Relaxed structures: Al0.3125Ga0.6875P/Al0.125Ga0.875As0.625P0.375 on GaP(001)

Each layer is strained to the substrate's lattice, and an alloy is one quasirandom cell.

A superlattice of the two layers (Al11As17Ga37P31), relaxed in r2SCAN:
96
Lattice="7.6863 0 0 0 7.6863 0 0 0 33.4347" pbc="T T T"
Al 7.684 3.849 0.708
Ga 3.843 3.878 0.68
Al 3.845 7.647 0.685
Al 7.685 7.682 0.71
P 1.928 3.85 2.055
P 5.757 3.849 2.057
P 1.929 7.68 2.057
P 5.758 7.679 2.059
Ga 1.933 1.923 3.416
Al 5.757 1.922 3.413
Ga 1.924 5.763 3.426
Ga 5.763 5.762 3.427
P 0.001 1.923 4.766
P 3.845 1.922 4.781
P 0 5.764 4.779
P 3.844 5.764 4.782
Ga 0.002 0.001 6.131
Ga 0.002 3.842 6.131
Ga 3.842 3.844 6.136
Ga 3.842 7.685 6.136
P 1.922 0.001 7.491
P 5.765 0 7.49
P 1.921 3.842 7.49
P 5.766 3.843 7.489
Al 1.921 1.923 8.85
Ga 5.763 1.922 8.847
Ga 1.922 5.763 8.844
Ga 5.764 5.763 8.847
P 0 1.921 10.21
P 3.842 1.921 10.21
P 0.002 5.765 10.207
P 3.842 5.766 10.21
Al 3.844 0.001 11.574
Ga 3.842 3.844 11.57
Al 7.684 3.845 11.565
Al 7.685 7.685 11.569
P 1.919 0.002 12.932
P 5.766 0 12.93
P 1.918 3.841 12.93
P 5.766 3.841 12.928
Ga 1.914 1.923 14.299
Al 5.77 1.922 14.293
Ga 1.923 5.763 14.289
Ga 5.762 5.762 14.285
P 3.845 1.922 15.645
P 3.845 5.763 15.645
P 7.683 5.762 15.644
P 7.681 1.924 15.668
Ga 3.845 0.001 16.996
Ga 3.845 3.842 17
Ga 7.682 3.857 17.019
Ga 7.681 7.671 17.013
As 1.928 7.675 18.449
As 1.928 3.854 18.456
As 5.756 3.851 18.477
As 5.756 7.676 18.471
Ga 1.922 1.917 19.881
Ga 5.763 1.916 19.915
Ga 1.959 5.768 19.92
Ga 5.721 5.768 19.95
P 3.824 5.764 21.336
As 0.017 1.926 21.354
As 3.827 1.924 21.353
As 0.013 5.76 21.351
Al 0.048 3.845 22.814
Al 3.796 3.896 22.759
Ga 3.798 7.635 22.752
Ga 0.048 7.684 22.804
P 1.94 3.859 24.196
As 5.749 3.861 24.185
P 1.939 7.671 24.186
As 5.75 7.671 24.185
Ga 1.971 1.917 25.535
Ga 5.716 1.922 25.611
Ga 1.925 5.77 25.583
Ga 5.764 5.766 25.659
As 0.019 1.919 26.981
P 3.824 1.921 26.976
P 0.02 5.767 26.977
P 3.826 5.767 26.977
Ga 3.832 0 28.332
Ga 3.831 3.845 28.33
Ga 0.012 3.896 28.381
Ga 0.011 7.634 28.386
As 1.939 3.862 29.821
As 5.748 3.862 29.798
As 1.941 7.668 29.825
As 5.747 7.669 29.804
Ga 1.923 1.924 31.242
Ga 5.764 1.925 31.229
Ga 1.981 5.763 31.301
Ga 5.707 5.762 31.288
As 3.847 1.917 32.693
As 7.683 1.923 32.692
P 3.846 5.765 32.715
As 7.685 5.766 32.687
